Relaxed structures: Sn(100) on NaF(110) (rock salt structure)

The metal film is strained to fit the substrate, and the learned potential PET-MAD placed it. DFT then relaxed the substrate's upper half and the film's two nearest planes, with the rest of the film rigid.

The strained film alone (40 Sn atoms), relaxed in r2SCAN+rVV10:
40
Lattice="3.2319 4.5707 0 -12.9278 9.1413 0 0 0 30.9721" pbc="T T F"
Sn 1.686 4.351 16.314
Sn -4.139 5.027 16.255
Sn -9.314 8.702 16.448
Sn -6.724 6.869 16.536
Sn -3.471 7.989 16.542
Sn -6.059 9.825 16.483
Sn -11.909 10.521 16.526
Sn -1.555 3.228 16.591
Sn -0.889 6.164 16.571
Sn -8.645 11.653 16.568
Sn -3.817 4.818 19.246
Sn 1.358 4.589 19.276
Sn -6.394 6.635 19.439
Sn -8.985 8.471 19.384
Sn -6.409 10.077 19.408
Sn -11.57 10.302 19.44
Sn -1.221 2.986 19.486
Sn -1.235 6.423 19.468
Sn -3.82 8.244 19.453
Sn -8.999 11.911 19.459
Sn 0.878 1.501 22.386
Sn -1.708 3.329 22.386
Sn 1.847 4.243 22.386
Sn -4.293 5.158 22.386
Sn -0.738 6.072 22.386
Sn -6.879 6.986 22.386
Sn -3.324 7.9 22.386
Sn -9.464 8.814 22.386
Sn -5.909 9.728 22.386
Sn -8.495 11.556 22.386
Sn -1.061 2.872 25.32
Sn -3.647 4.701 25.32
Sn 1.201 4.7 25.32
Sn -6.232 6.529 25.32
Sn -1.384 6.529 25.32
Sn -8.818 8.357 25.32
Sn -3.97 8.357 25.32
Sn -11.403 10.185 25.32
Sn -6.556 10.185 25.32
Sn -9.141 12.014 25.32

The substrate's slab alone (36 F and 36 Na atoms), relaxed in r2SCAN+rVV10:
72
Lattice="3.2319 4.5707 0 -12.9278 9.1413 0 0 0 30.9721" pbc="T T F"
F 0 2.282 5.5
Na -3.231 4.567 5.534
Na 0.001 4.567 5.534
F -6.464 6.853 5.5
F -3.232 6.853 5.5
F 0 6.853 5.5
Na -9.695 9.138 5.534
Na -6.463 9.138 5.534
Na -3.231 9.138 5.534
F -9.696 11.424 5.5
F -6.464 11.424 5.5
Na -9.695 13.709 5.534
Na -1.616 2.283 7.053
Na 1.616 2.283 7.053
F -4.847 4.569 7.065
F -1.615 4.569 7.065
F 1.616 4.569 7.065
Na -8.08 6.854 7.053
Na -4.848 6.854 7.053
Na -1.616 6.854 7.053
F -11.311 9.139 7.065
F -8.079 9.139 7.065
F -4.847 9.139 7.065
Na -8.08 11.424 7.053
Na 0 0 8.72
F -3.232 2.285 8.72
F 0 2.285 8.72
Na -6.464 4.571 8.72
Na -3.232 4.571 8.72
Na 0 4.571 8.72
F -9.696 6.856 8.72
F -6.464 6.856 8.72
F -3.232 6.856 8.72
Na -9.696 9.141 8.72
Na -6.464 9.141 8.72
F -9.696 11.427 8.72
Na -1.616 2.285 10.336
Na 1.616 2.285 10.336
F -4.848 4.571 10.336
F -1.616 4.571 10.336
F 1.616 4.571 10.336
Na -8.08 6.856 10.336
Na -4.848 6.856 10.336
Na -1.616 6.856 10.336
F -11.312 9.141 10.336
F -8.08 9.141 10.336
F -4.848 9.141 10.336
Na -8.08 11.427 10.336
Na -0.002 0.001 12.001
F -3.234 2.287 11.993
F -0.003 2.287 11.993
Na -6.465 4.571 12.001
Na -3.233 4.571 12.001
Na -0.002 4.571 12.001
F -9.698 6.857 11.993
F -6.466 6.857 11.993
F -3.234 6.857 11.993
Na -9.697 9.142 12.001
Na -6.465 9.142 12.001
F -9.698 11.428 11.993
Na -1.622 2.284 13.523
Na 1.61 2.284 13.523
F -4.851 4.573 13.549
F -1.619 4.573 13.549
F 1.613 4.573 13.549
Na -8.086 6.855 13.523
Na -4.854 6.855 13.523
Na -1.622 6.855 13.523
F -11.315 9.144 13.549
F -8.083 9.144 13.549
F -4.851 9.144 13.549
Na -8.086 11.426 13.523

The strained film alone (40 Sn atoms), relaxed in r2SCAN+rVV10:
40
Lattice="3.2319 4.5707 0 -12.9278 9.1413 0 0 0 30.9721" pbc="T T F"
Sn -1.559 3.242 15.803
Sn 1.623 4.42 15.805
Sn -4.145 5.071 15.803
Sn -0.963 6.248 15.805
Sn -6.731 6.899 15.803
Sn -3.548 8.077 15.805
Sn -9.316 8.727 15.803
Sn -6.134 9.905 15.805
Sn -11.902 10.555 15.803
Sn -8.719 11.733 15.805
Sn -1.26 3.037 18.716
Sn 1.333 4.631 18.719
Sn -3.846 4.866 18.716
Sn -1.252 6.46 18.719
Sn -6.431 6.694 18.716
Sn -3.838 8.288 18.719
Sn -9.017 8.522 18.716
Sn -6.423 10.116 18.719
Sn -11.602 10.35 18.716
Sn -9.009 11.944 18.719
Sn 0.848 1.548 21.689
Sn -1.738 3.377 21.689
Sn 1.817 4.291 21.689
Sn -4.324 5.205 21.689
Sn -0.768 6.119 21.689
Sn -6.909 7.033 21.689
Sn -3.354 7.947 21.689
Sn -9.495 8.862 21.689
Sn -5.94 9.776 21.689
Sn -8.525 11.604 21.689
Sn -1.092 2.92 24.623
Sn -3.677 4.748 24.623
Sn 1.171 4.748 24.623
Sn -6.263 6.576 24.623
Sn -1.415 6.576 24.623
Sn -8.848 8.405 24.623
Sn -4 8.404 24.623
Sn -11.434 10.233 24.623
Sn -6.586 10.233 24.623
Sn -9.171 12.061 24.623
